Relaxed point defects in Zn3Sb2O8 (C2/c)

Each is one defect in a periodic cell, named by the atoms that it adds and removes. Nearby atoms may have rearranged, and its site needn't be the most stable one. Unless it was free, the lattice is the bulk crystal's, which may come from another functional.

Zn in place of one O atom (O63Sb16Zn25, charge +3, atomic moments summing to 0.7 μB), loosely relaxed in r2SCAN:
104
Lattice="-4.6176 0 -8.5286 8.8168 -8.3967 -0.0431 -8.8168 -8.3967 0.0431" pbc="T T T"
Zn -7.577 -8.516 -8.456
Zn -1.657 -8.251 -8.531
Zn -3.117 -12.417 -8.345
O -0.121 -7.358 -7.75
O -9.171 -7.272 -7.82
O -4.528 -3.1 -7.808
Zn -6.529 -11.839 -7.743
O -0.384 -11.75 -7.685
O -4.609 -11.465 -7.693
O -8.933 -11.801 -7.573
O -4.712 -7.547 -7.61
O -4.463 -15.919 -7.543
Sb -0.088 -5.473 -7.477
Sb -8.937 -5.342 -7.501
Sb -4.51 -1.224 -7.484
Sb -4.479 -9.533 -7.443
O 2.292 -9.481 -7.376
O -2.236 -13.798 -7.325
O -6.961 -13.684 -7.337
O -6.555 -9.685 -7.304
O -11.378 -9.454 -7.323
O -2.566 -9.482 -7.334
O -2.124 -5.367 -7.337
O -7.028 -5.26 -7.34
Zn -11.132 -7.549 -7.123
Zn -1.23 -2.213 -6.493
Zn -1.231 -10.533 -6.374
Zn 3.18 -6.365 -6.432
Zn -5.667 -6.315 -6.421
O -0.419 -13.728 -5.559
O -4.353 -13.587 -5.491
O 4.016 -9.573 -5.537
O -4.82 -9.524 -5.46
O -8.776 -9.412 -5.546
O 0.041 -9.39 -5.517
O -0.394 -5.42 -5.494
O -4.361 -5.216 -5.529
Sb 1.965 -9.517 -5.387
Sb -2.44 -5.379 -5.36
Sb -2.439 -13.686 -5.26
Sb -6.86 -9.584 -5.293
O -6.71 -7.546 -5.264
O -2.42 -15.652 -5.184
O -6.829 -11.509 -5.16
O 1.963 -11.423 -5.2
O 2.139 -7.506 -5.227
O -2.243 -3.344 -5.23
O -2.249 -11.697 -5.141
O -2.497 -7.272 -5.003
Zn -5.293 -3.924 -4.458
Zn 0.658 -12.627 -4.338
Zn -5.33 -12.441 -4.28
Zn -9.742 -8.299 -4.295
Zn -0.93 -8.21 -4.348
Zn 5.014 -8.599 -4.186
Zn 0.642 -4.362 -4.228
Zn -3.755 -8.564 -4.129
O -6.622 -5.233 -3.634
O 2.171 -5.276 -3.475
O -2.232 -1.089 -3.496
O -2.205 -9.489 -3.407
O 2.049 -9.215 -3.388
O -2.345 -5.016 -3.371
O -2.345 -13.442 -3.303
O -6.824 -9.183 -3.331
Sb -6.718 -7.095 -3.326
Sb 2.189 -7.182 -3.223
Sb -2.195 -2.994 -3.236
Sb -2.17 -11.386 -3.11
O 4.122 -7.306 -3.11
O -8.721 -7.171 -3.109
O 0.14 -7.214 -3.067
O -0.264 -3.107 -3.077
O -4.247 -3 -3.104
O -0.254 -11.59 -2.993
O -4.231 -11.43 -3.031
O -4.781 -7.407 -2.876
Zn 1.026 -10.371 -2.178
Zn -3.324 -6.173 -2.181
Zn -3.419 -14.597 -2.113
Zn -7.789 -10.408 -2.084
O 2.31 -11.573 -1.302
O 6.691 -7.391 -1.332
O -6.931 -7.078 -1.313
O -2.504 -11.553 -1.152
Sb 4.247 -11.403 -1.174
O -2.108 -7.33 -1.179
O 1.886 -7.221 -1.239
O 2.364 -3.109 -1.222
O -2.522 -3.013 -1.246
Sb -0.187 -15.596 -1.119
Sb -4.526 -11.504 -1.056
Sb -0.159 -7.214 -1.091
Zn -5.396 -8.138 -0.999
O -4.389 -5.038 -0.958
O 4.247 -9.512 -0.891
O 0.015 -9.243 -0.913
O 4.338 -5.114 -0.937
O 0.02 -0.788 -0.942
O -0.137 -5.318 -0.81
O -4.354 -9.62 -0.711
Zn 5.777 -8.604 -0.142
Zn 1.421 -4.4 -0.121
Zn -1.449 -4.05 0.004

Zn in place of one Sb atom (O64Sb15Zn25, charge -3), loosely relaxed in r2SCAN:
104
Lattice="-4.6176 0 -8.5286 8.8168 -8.3967 -0.0431 -8.8168 -8.3967 0.0431" pbc="T T T"
Zn 1.215 -8.524 -8.555
Zn -6.038 -12.45 -8.451
Zn -10.448 -8.253 -8.445
Zn -6.045 -4.005 -8.4
O -0.128 -7.272 -7.764
O -4.455 -3.096 -7.784
O -4.522 -11.472 -7.727
O -8.927 -7.286 -7.715
O -4.614 -15.957 -7.591
O -0.278 -11.767 -7.628
O -9.033 -11.73 -7.576
O -4.739 -7.567 -7.626
Sb -4.512 -9.561 -7.492
Sb -0.065 -5.378 -7.466
O 2.302 -9.612 -7.359
Sb -8.919 -5.387 -7.438
Sb -4.486 -1.207 -7.446
O -2.136 -13.771 -7.325
O -6.958 -13.649 -7.267
O -6.562 -9.599 -7.299
O -11.367 -9.449 -7.26
O -2.586 -9.433 -7.339
O -2.114 -5.314 -7.329
O -7.003 -5.234 -7.248
Zn -1.281 -10.544 -6.431
Zn -5.673 -6.39 -6.406
Zn -1.252 -2.194 -6.4
Zn 3.146 -6.428 -6.335
O -0.39 -13.769 -5.491
O -4.347 -13.594 -5.547
O 4.065 -9.612 -5.518
O -4.794 -9.537 -5.489
O 0.027 -9.48 -5.523
O -8.773 -9.419 -5.479
O -0.4 -5.335 -5.49
O -4.364 -5.246 -5.506
Sb -2.432 -5.38 -5.355
Sb -2.444 -13.789 -5.324
Sb -6.842 -9.605 -5.308
Sb 1.979 -9.526 -5.309
O 2.073 -7.589 -5.32
O -2.252 -11.756 -5.201
O 1.999 -11.489 -5.199
O -6.688 -7.559 -5.174
O -2.287 -3.349 -5.191
O -2.413 -15.688 -5.082
O -2.406 -7.28 -5.094
O -6.848 -11.475 -5.013
Zn -5.298 -3.98 -4.372
Zn 0.702 -12.682 -4.283
Zn -9.724 -8.238 -4.28
Zn -0.812 -8.211 -4.333
Zn -5.34 -12.51 -4.249
Zn 5.019 -8.55 -4.176
Zn -3.701 -8.53 -4.228
Zn 0.704 -4.538 -4.074
O -2.191 -9.508 -3.506
O -6.608 -5.299 -3.498
O -2.194 -1.127 -3.489
O 2.074 -9.341 -3.386
O 2.265 -5.242 -3.389
O -2.378 -5.04 -3.358
O -2.355 -13.433 -3.336
O -6.762 -9.226 -3.31
Sb -2.182 -11.403 -3.206
Sb -6.599 -7.195 -3.19
Zn 2.285 -7.174 -3.178
Sb -2.186 -3.018 -3.196
O 0.057 -7.133 -3.066
O -0.263 -11.579 -3.027
O -4.219 -11.402 -3.038
O 4.219 -7.409 -2.971
O -4.668 -7.34 -3.035
O -8.64 -7.226 -3.002
O -0.266 -3.174 -3.039
O -4.232 -3.036 -3.036
Zn 1.052 -10.369 -2.185
Zn -3.396 -14.651 -2.133
Zn -7.758 -10.445 -2.115
Zn -3.333 -6.228 -2.119
O 2.353 -11.554 -1.249
O -2.464 -11.41 -1.209
O -2.068 -7.344 -1.192
O 6.796 -7.338 -1.224
O -6.872 -7.208 -1.194
Sb -0.099 -7.195 -1.151
O 2.381 -3.124 -1.215
O -2.499 -3.042 -1.206
Sb 4.275 -11.405 -1.092
O 1.84 -7.117 -1.1
Sb -0.106 -15.608 -1.041
Sb -4.509 -11.409 -1.047
O -0.002 -9.267 -0.942
O -4.367 -5.05 -0.909
O 4.498 -5.017 -0.923
O 0.085 -0.844 -0.928
O -0.086 -13.704 -0.78
O -4.503 -9.503 -0.775
O -0.212 -5.295 -0.765
O 4.316 -9.528 -0.739
Zn 1.433 -4.489 -0.221
Zn 2.954 -8.204 -0.055
Zn 1.414 -12.716 -0.039
Zn -2.973 -8.553 -0.036

Zn in place of one Sb atom (O64Sb15Zn25, charge -2, atomic moments summing to 0.9 μB), loosely relaxed in r2SCAN:
104
Lattice="-4.6176 0 -8.5286 8.8168 -8.3967 -0.0431 -8.8168 -8.3967 0.0431" pbc="T T T"
Zn -6.037 -12.445 -8.46
Zn -10.448 -8.242 -8.446
Zn -6.041 -4.01 -8.407
O -0.123 -7.273 -7.762
O -4.459 -3.091 -7.777
O -4.513 -11.484 -7.736
O -8.918 -7.282 -7.724
O -4.628 -15.955 -7.611
O -0.275 -11.757 -7.631
O -9.046 -11.736 -7.578
O -4.736 -7.574 -7.614
Sb -4.511 -9.576 -7.482
Sb -0.068 -5.379 -7.467
Sb -4.488 -1.2 -7.451
O 2.296 -9.598 -7.352
Sb -8.915 -5.382 -7.443
O -2.136 -13.769 -7.33
O -6.961 -13.638 -7.269
O -6.564 -9.614 -7.29
O -11.37 -9.443 -7.264
O -2.586 -9.435 -7.322
O -2.114 -5.325 -7.32
O -6.998 -5.222 -7.239
Zn -1.271 -10.543 -6.422
Zn -5.679 -6.392 -6.395
Zn 3.148 -6.425 -6.381
Zn -1.26 -2.194 -6.405
O -0.388 -13.767 -5.495
O -4.349 -13.613 -5.533
O -4.796 -9.566 -5.478
O 4.056 -9.58 -5.518
O 0.033 -9.455 -5.519
O -8.767 -9.447 -5.469
O -0.394 -5.343 -5.486
O -4.364 -5.246 -5.506
Sb -2.435 -13.782 -5.332
Sb -6.838 -9.622 -5.298
Sb 1.979 -9.506 -5.319
O 2.088 -7.558 -5.303
Sb -2.434 -5.379 -5.346
O -2.252 -11.753 -5.199
O -6.685 -7.575 -5.173
O -2.285 -3.349 -5.188
O -2.418 -15.681 -5.061
O 2 -11.453 -5.131
O -2.408 -7.278 -5.075
O -6.845 -11.506 -4.974
Zn -5.297 -3.997 -4.358
Zn 0.697 -12.694 -4.27
Zn -5.312 -12.501 -4.266
Zn -9.718 -8.247 -4.294
Zn -0.825 -8.2 -4.325
Zn -3.713 -8.537 -4.221
Zn 5.028 -8.532 -4.189
Zn 0.703 -4.548 -4.084
O -2.192 -9.502 -3.503
O -6.61 -5.306 -3.503
O -2.207 -1.118 -3.485
O 2.069 -9.27 -3.372
O 2.288 -5.291 -3.377
O -2.368 -5.04 -3.351
O -2.358 -13.432 -3.339
O -6.762 -9.237 -3.307
Sb -2.177 -11.398 -3.206
Sb -6.599 -7.201 -3.192
Zn 2.234 -7.217 -3.19
Sb -2.184 -3.016 -3.196
O 0.118 -7.133 -3.07
O -0.258 -11.564 -3.029
O -4.22 -11.412 -3.038
O 4.167 -7.372 -2.997
O -4.67 -7.343 -3.029
O -8.643 -7.23 -3.016
O -0.257 -3.187 -3.045
O -4.229 -3.031 -3.039
Zn 1.06 -10.364 -2.182
Zn -3.398 -14.632 -2.135
Zn -7.769 -10.437 -2.106
Zn -3.334 -6.23 -2.117
O 2.357 -11.55 -1.265
O 6.774 -7.341 -1.252
O 2.375 -3.162 -1.259
O -2.471 -11.409 -1.212
O -2.05 -7.354 -1.211
O -6.884 -7.213 -1.199
O -2.49 -3.033 -1.206
Sb -0.118 -15.608 -1.064
Sb 4.28 -11.398 -1.095
Sb -0.088 -7.201 -1.127
O 1.856 -7.135 -1.111
Sb -4.515 -11.406 -1.046
O 0.006 -9.266 -0.936
O -4.361 -5.043 -0.91
O 4.488 -5.02 -0.927
O 0.062 -0.844 -0.933
O -0.1 -13.707 -0.795
O -4.509 -9.504 -0.769
O 4.315 -9.512 -0.768
O -0.194 -5.297 -0.769
Zn 1.435 -4.477 -0.189
Zn 1.416 -12.731 -0.068
Zn -2.967 -8.555 -0.038
Zn 5.831 -8.526 -0.034
Zn 2.951 -8.211 -0.026

Sb in place of one O atom (O63Sb17Zn24, charge +1), loosely relaxed in r2SCAN:
104
Lattice="-4.6176 0 -8.5286 8.8168 -8.3967 -0.0431 -8.8168 -8.3967 0.0431" pbc="T T T"
Zn -6.056 -12.47 -8.454
Zn -6.05 -4.082 -8.461
Zn -10.513 -8.197 -8.351
Zn -1.613 -8.24 -8.403
O -4.494 -3.119 -7.81
O -0.066 -7.286 -7.738
O -4.668 -15.982 -7.598
O -0.327 -11.781 -7.597
O -4.557 -11.465 -7.552
O -4.676 -7.494 -7.636
O -8.971 -7.271 -7.648
O -9.085 -11.734 -7.542
Sb -4.53 -9.483 -7.5
Sb -0.061 -5.388 -7.45
Sb -4.514 -1.228 -7.48
O 2.274 -9.646 -7.405
Sb -8.958 -5.377 -7.395
O -2.219 -13.795 -7.252
O -6.552 -9.433 -7.315
O -2.616 -9.448 -7.284
O -2.108 -5.379 -7.323
O -7.025 -5.248 -7.275
O -6.956 -13.615 -7.188
O -11.415 -9.474 -7.242
Zn -1.347 -10.616 -6.392
Zn 3.084 -6.482 -6.434
Zn -5.673 -6.329 -6.395
Zn -1.282 -2.17 -6.365
O 0.023 -9.517 -5.578
Zn -4.768 -11.691 -5.533
O 4 -9.692 -5.546
O -4.783 -9.554 -5.482
O -8.824 -9.369 -5.472
O -0.382 -5.358 -5.48
O -4.355 -5.228 -5.504
O -4.496 -13.666 -5.363
O -0.462 -13.737 -5.45
Sb 1.944 -9.684 -5.422
Sb -2.488 -13.826 -5.263
O -6.742 -11.366 -5.28
Sb -6.907 -9.464 -5.347
Sb -2.431 -5.386 -5.334
O -2.526 -11.754 -5.202
O 2.136 -7.691 -5.245
O -2.277 -3.365 -5.171
O 1.967 -11.577 -5.131
O -6.667 -7.49 -5.148
O -2.419 -7.286 -5.095
O -2.495 -15.712 -4.988
Zn -0.849 -8.228 -4.437
Zn 0.769 -4.255 -4.373
Zn -5.289 -4.034 -4.307
Zn 0.683 -12.803 -4.185
Zn 5.068 -8.744 -4.24
Zn -3.697 -8.541 -4.165
Zn -9.747 -8.231 -4.213
O -2.13 -9.499 -3.556
O 2.021 -9.39 -3.399
O -6.587 -5.304 -3.406
O -2.168 -1.16 -3.446
O -2.381 -13.419 -3.304
O -6.806 -9.226 -3.335
O -2.364 -5.067 -3.335
Sb 3.006 -4.828 -3.294
Sb -2.207 -11.372 -3.162
Sb 2.263 -7.428 -3.162
Sb -2.172 -3.056 -3.172
O -0.292 -11.586 -3.054
O 0.156 -7.343 -3.054
Sb -6.594 -7.202 -3.134
O -0.232 -3.168 -3.093
O -4.181 -11.185 -2.963
O -4.675 -7.379 -2.984
O -8.643 -7.184 -2.996
O -4.238 -3.029 -3.018
O 4.219 -7.727 -2.882
Zn 5.389 -6.313 -2.2
Zn -7.764 -10.454 -2.107
Zn 0.99 -10.451 -2.133
Zn -3.402 -6.191 -2.111
O 2.429 -3.359 -1.403
O 6.777 -7.352 -1.264
O 2.316 -11.547 -1.212
O 1.863 -7.361 -1.158
O -2.092 -7.327 -1.233
O -6.905 -7.196 -1.15
O -2.504 -3.074 -1.196
Sb -0.125 -15.606 -1.054
Sb 4.259 -11.431 -1.077
O -2.418 -11.349 -1.147
Sb -0.164 -7.216 -1.117
Sb -4.445 -11.36 -0.982
O -0.047 -9.285 -0.929
O -0.101 -5.312 -0.85
O -4.431 -5.059 -0.874
O 4.613 -5.009 -0.877
O 0.081 -0.854 -0.938
O -0.12 -13.701 -0.734
O 4.278 -9.557 -0.714
O -4.596 -9.485 -0.677
Zn 1.426 -12.777 -0.06
Zn 5.826 -8.575 -0.121
Zn -3.054 -8.481 -0.05
Zn 1.409 -4.399 -0.036

Sb in place of one O atom (O63Sb17Zn24, charge +3), loosely relaxed in r2SCAN:
104
Lattice="-4.6176 0 -8.5286 8.8168 -8.3967 -0.0431 -8.8168 -8.3967 0.0431" pbc="T T T"
Zn -10.487 -8.249 -8.454
Zn -6.059 -12.355 -8.447
Zn -6.043 -4.01 -8.308
O -0.305 -7.252 -7.968
O -4.504 -11.375 -7.821
O -9.142 -11.69 -7.674
O -8.955 -7.378 -7.66
O -4.585 -15.914 -7.575
O -0.202 -11.848 -7.642
O -4.579 -7.459 -7.624
Sb -0.145 -5.278 -7.581
O -4.521 -3.056 -7.644
Sb -4.45 -9.491 -7.487
O -7.049 -13.647 -7.39
O 2.294 -9.541 -7.371
O -6.495 -9.421 -7.367
Sb -8.904 -5.493 -7.405
O -2.184 -5.352 -7.359
Sb -4.503 -1.141 -7.377
O -2.126 -13.807 -7.329
O -11.403 -9.442 -7.262
O -2.49 -9.441 -7.292
O -6.98 -5.321 -7.294
Zn -1.291 -10.794 -6.456
Zn -1.323 -8.046 -6.522
Zn 3.075 -6.369 -6.491
Zn -5.631 -6.362 -6.357
Zn -1.254 -2.128 -6.43
O -4.368 -13.658 -5.587
O -0.089 -9.38 -5.621
O -0.402 -5.357 -5.596
O -0.419 -13.827 -5.473
O -4.789 -9.48 -5.522
O -8.809 -9.396 -5.454
O -4.348 -5.219 -5.473
Sb 1.914 -9.554 -5.398
Sb -6.867 -9.459 -5.392
O 3.976 -9.513 -5.433
Sb -2.433 -5.343 -5.353
Sb -2.466 -13.857 -5.349
O -6.819 -11.358 -5.331
O 2.036 -7.511 -5.266
O -2.322 -11.811 -5.2
O 1.915 -11.472 -5.163
O -6.727 -7.469 -5.196
O -2.258 -3.313 -5.192
O -2.338 -7.29 -5.089
O -2.493 -15.74 -4.96
Zn -5.258 -12.254 -4.601
Zn 0.65 -4.096 -4.49
Zn -5.356 -3.987 -4.364
Zn 0.647 -12.766 -4.228
Zn -3.744 -8.568 -4.184
Zn -9.733 -8.236 -4.223
Zn 5.059 -8.595 -4.115
Zn -0.752 -8.576 -3.915
O 2.178 -5.089 -3.932
O 1.736 -9.241 -3.459
O -2.369 -13.478 -3.357
O -2.277 -9.562 -3.432
O -6.788 -9.206 -3.377
O -6.621 -5.264 -3.437
O -2.339 -5.064 -3.365
Sb 2.003 -6.894 -3.335
Sb -2.244 -11.478 -3.209
Sb -6.63 -7.175 -3.196
Sb -2.167 -3.058 -3.208
O -2.212 -1.117 -3.21
O -0.317 -11.548 -3.069
O -4.271 -11.43 -3.128
O -4.705 -7.329 -3.105
O -0.251 -3.128 -3.098
O -8.656 -7.188 -2.986
O -0.072 -7.054 -3.006
O -4.223 -3.082 -3.02
O 4.334 -7.607 -2.583
Zn 1.017 -10.486 -2.159
Zn -3.438 -6.216 -2.213
Zn -7.809 -10.347 -2.136
Zn -3.21 -14.585 -2.04
O 2.283 -3.145 -1.33
O 2.384 -11.471 -1.174
Sb -4.618 -11.385 -1.16
O -2.567 -11.447 -1.237
O 6.834 -7.359 -1.189
O -2.22 -7.35 -1.217
O -6.889 -7.218 -1.198
O -2.444 -3.077 -1.188
Sb 4.301 -11.585 -1.097
Sb -0.076 -15.533 -1.022
O 0.13 -9.094 -0.971
Sb 3.292 -8.201 -0.955
Sb -0.359 -7.13 -1.044
O 4.355 -5.037 -1.031
O -4.607 -9.491 -0.895
Zn 6.53 -9.259 -0.911
O -4.399 -5.151 -0.899
O -0.062 -0.85 -0.898
O -0.107 -13.638 -0.757
O 4.586 -9.662 -0.763
O -0.093 -5.268 -0.781
Zn -3.099 -8.639 -0.084
Zn 1.421 -12.723 -0.009
Zn 1.39 -4.225 -0.028

Sb in place of one O atom (O63Sb17Zn24, charge +5), loosely relaxed in r2SCAN:
104
Lattice="-4.6176 0 -8.5286 8.8168 -8.3967 -0.0431 -8.8168 -8.3967 0.0431" pbc="T T T"
Zn -3.207 -12.792 -8.469
Zn -6.042 -12.404 -8.41
Zn -1.55 -8.33 -8.328
O -0.027 -7.314 -7.775
O -4.682 -2.94 -7.799
O -8.866 -7.37 -7.72
Zn -3.69 -4.504 -7.722
Zn -6.595 -3.389 -7.69
O -4.739 -15.847 -7.614
O -9.143 -11.77 -7.626
O -0.119 -11.78 -7.605
O -4.581 -7.538 -7.601
Sb -0.092 -5.426 -7.537
Sb -4.526 -1.037 -7.49
O -4.539 -11.536 -7.439
Sb -4.448 -9.596 -7.407
O 2.227 -9.559 -7.408
O -11.424 -9.381 -7.37
Sb -8.882 -5.469 -7.446
O -2.106 -13.847 -7.303
O -6.491 -9.515 -7.262
O -2.103 -5.458 -7.254
O -6.943 -5.275 -7.341
O -7.005 -13.588 -7.244
O -2.544 -9.495 -7.208
Zn -1.362 -2.088 -6.551
Zn -1.249 -10.702 -6.382
Zn -5.663 -6.37 -6.394
Zn 3.083 -6.341 -6.35
O -4.205 -5.119 -5.699
O 4.001 -9.519 -5.55
O -0.373 -13.811 -5.511
O 0.045 -9.502 -5.527
O -0.266 -5.339 -5.497
O -4.346 -13.718 -5.409
O 2.054 -11.56 -5.412
O -4.731 -9.6 -5.401
Sb 1.954 -9.629 -5.426
Sb -2.406 -13.894 -5.316
O -8.73 -9.686 -5.343
Sb -6.774 -9.486 -5.282
O -2.394 -11.806 -5.21
O -6.655 -7.501 -5.168
Sb -2.28 -5.443 -5.245
O -2.357 -15.796 -5.053
Zn -4.748 -11.84 -5.134
O 2.118 -7.588 -5.089
Zn 0.311 -3.526 -5.056
O -2.002 -3.369 -5.104
O -6.671 -11.408 -4.944
O -2.374 -7.311 -4.944
Zn -5.238 -4.014 -4.418
Zn 0.714 -12.759 -4.322
Zn -0.876 -8.352 -4.3
Zn 5.175 -8.64 -4.248
Zn -9.634 -8.288 -4.24
Zn -3.704 -8.57 -4.048
O -6.541 -5.222 -3.542
O -2.181 -9.563 -3.418
O 2.1 -9.557 -3.39
O -2.105 -1.174 -3.391
O -2.269 -13.496 -3.348
O -6.695 -9.139 -3.301
O -2.24 -5.059 -3.264
O -0.249 -11.568 -3.168
Sb -2.18 -11.474 -3.197
Sb -6.565 -7.097 -3.155
O -4.222 -11.497 -3.088
Sb 2.291 -7.652 -3.115
O 4.166 -7.38 -3.096
O -4.202 -3.089 -3.055
Sb -2.175 -3.056 -3.077
O -4.643 -7.27 -3.003
O 0.281 -7.335 -3.028
O -8.605 -7.157 -3.042
O -0.057 -3.261 -2.946
Sb 1.326 -4.657 -2.428
Zn -3.37 -14.564 -2.162
Zn 1.001 -10.628 -2.084
Zn -3.318 -6.199 -2.053
Zn -7.729 -10.114 -2.038
O 2.236 -3.236 -1.384
O 6.758 -7.285 -1.336
O -2.489 -11.467 -1.202
O -1.985 -7.375 -1.216
O 1.996 -7.409 -1.19
O -6.914 -7.12 -1.184
Sb -0.152 -15.472 -1.1
O 2.339 -11.587 -1.115
Sb 4.261 -11.455 -1.095
Sb -4.519 -11.448 -1.117
O -2.504 -3.055 -1.136
Sb -0.081 -7.357 -1.044
O 4.334 -5.069 -1.007
O 4.273 -9.543 -0.87
O 0.064 -9.362 -0.872
O 0.236 -5.36 -0.925
O -4.414 -5.083 -0.89
O -0.025 -0.72 -0.94
O -0.12 -13.583 -0.813
O -4.586 -9.562 -0.805
Zn 5.834 -8.565 -0.266
Zn -2.99 -8.643 -0.105
Zn -5.82 -8.154 0.023

Sb in place of one O atom (O63Sb17Zn24, charge +7), loosely relaxed in r2SCAN:
104
Lattice="-4.6176 0 -8.5286 8.8168 -8.3967 -0.0431 -8.8168 -8.3967 0.0431" pbc="T T T"
Zn -5.976 -12.373 -8.451
Zn -7.682 -8.568 -8.387
Zn -10.523 -8.115 -8.423
O -0.046 -7.125 -8.007
O -4.606 -2.945 -7.966
Zn -6.485 -3.498 -7.881
Zn -1.256 -8.475 -7.779
O -4.67 -15.832 -7.706
O -9.055 -11.699 -7.72
O -0.113 -11.779 -7.599
O -4.636 -7.601 -7.589
O -8.957 -7.322 -7.625
O -2.154 -5.215 -7.646
Sb -4.509 -1.012 -7.592
O -4.472 -11.556 -7.532
O 2.247 -9.592 -7.515
Sb -0.043 -5.292 -7.511
Sb -4.439 -9.641 -7.387
Sb -8.899 -5.426 -7.416
O -6.94 -5.296 -7.354
O -2.131 -13.79 -7.308
O -6.976 -13.536 -7.289
O -6.486 -9.601 -7.284
O -11.404 -9.477 -7.334
O -2.552 -9.549 -7.082
Zn -3.595 -3.779 -6.711
Zn -5.643 -14.693 -6.472
Zn -10.024 -10.518 -6.421
Zn -5.681 -6.397 -6.381
Zn -1.254 -10.839 -6.344
O 0.032 -9.447 -5.714
O 3.986 -9.54 -5.647
O -0.418 -13.785 -5.492
Sb 1.954 -9.682 -5.546
O -0.36 -5.384 -5.536
O -4.206 -5.248 -5.549
O -4.394 -13.715 -5.378
O 2.069 -11.596 -5.366
O -4.771 -9.691 -5.398
O -8.754 -9.496 -5.448
O 2.065 -7.53 -5.357
Sb -2.451 -13.883 -5.332
Sb -6.842 -9.591 -5.293
O -2.436 -11.811 -5.186
O -6.634 -7.59 -5.191
O -2.241 -3.488 -5.239
O -2.462 -15.772 -5.055
O -2.302 -7.436 -5.053
Sb -2.299 -5.563 -5.059
Zn -4.796 -11.855 -5.045
O -6.721 -11.514 -5.05
Zn 0.702 -12.83 -4.264
Zn 5.102 -8.678 -4.282
Zn -0.834 -8.503 -4.274
Zn -9.696 -8.237 -4.318
Zn 0.809 -4.267 -4.307
Zn -5.318 -4.074 -4.24
Zn -3.724 -8.686 -4.058
O 2.06 -9.388 -3.544
Sb 2.243 -7.415 -3.458
O -6.577 -5.32 -3.515
O -2.167 -1.18 -3.507
O -2.16 -9.569 -3.372
O -2.31 -13.493 -3.342
O -6.745 -9.254 -3.311
Sb -2.147 -11.493 -3.204
O -0.218 -11.518 -3.205
Sb -6.58 -7.216 -3.201
O -2.277 -5.102 -3.183
O -4.196 -11.378 -3.098
O -4.644 -7.314 -3.111
O -8.616 -7.177 -3.109
Sb -2.162 -3.041 -3.107
O 4.084 -7.496 -3.009
O 2.084 -5.475 -2.996
O -0.231 -3.265 -3.022
O -4.202 -3.072 -3.045
O 0.307 -7.48 -2.909
Zn -3.43 -14.61 -2.233
Zn 1.093 -10.527 -2.2
Zn -7.929 -10.3 -2.182
Zn -3.485 -6.233 -2.034
O 6.747 -7.253 -1.388
O 2.321 -3.099 -1.326
Sb -0.147 -15.474 -1.195
O 2.351 -11.576 -1.223
O -2.482 -11.493 -1.221
Sb -4.452 -11.212 -1.164
O -2.162 -7.421 -1.199
O -6.913 -7.151 -1.23
O -2.523 -2.981 -1.159
Sb 4.261 -11.428 -1.084
Sb 2.106 -4.973 -1.072
O 4.143 -5.005 -1.127
Sb -0.308 -7.422 -1.014
O -0.033 -0.723 -1.023
O -0.123 -13.588 -0.894
O 0.243 -9.306 -0.877
O -4.433 -5.056 -0.866
O -4.56 -9.373 -0.824
O 0.317 -5.58 -0.831
O 4.224 -9.529 -0.737
Zn 5.885 -8.634 -0.451
Zn 1.446 -12.826 -0.077
